Relaxed crystal structures

Co2HfGe (Cmcm), relaxed in r2SCAN:
{"group": "Cmcm", "cell": {"a": 3.211, "b": 10.232, "c": 6.9}, "sites": [["Hf", "4c", 0, 0.032, 0.25], ["Ge", "4c", 0, 0.7584, 0.25], ["Co", "8f", 0, 0.3662, 0.047]]}
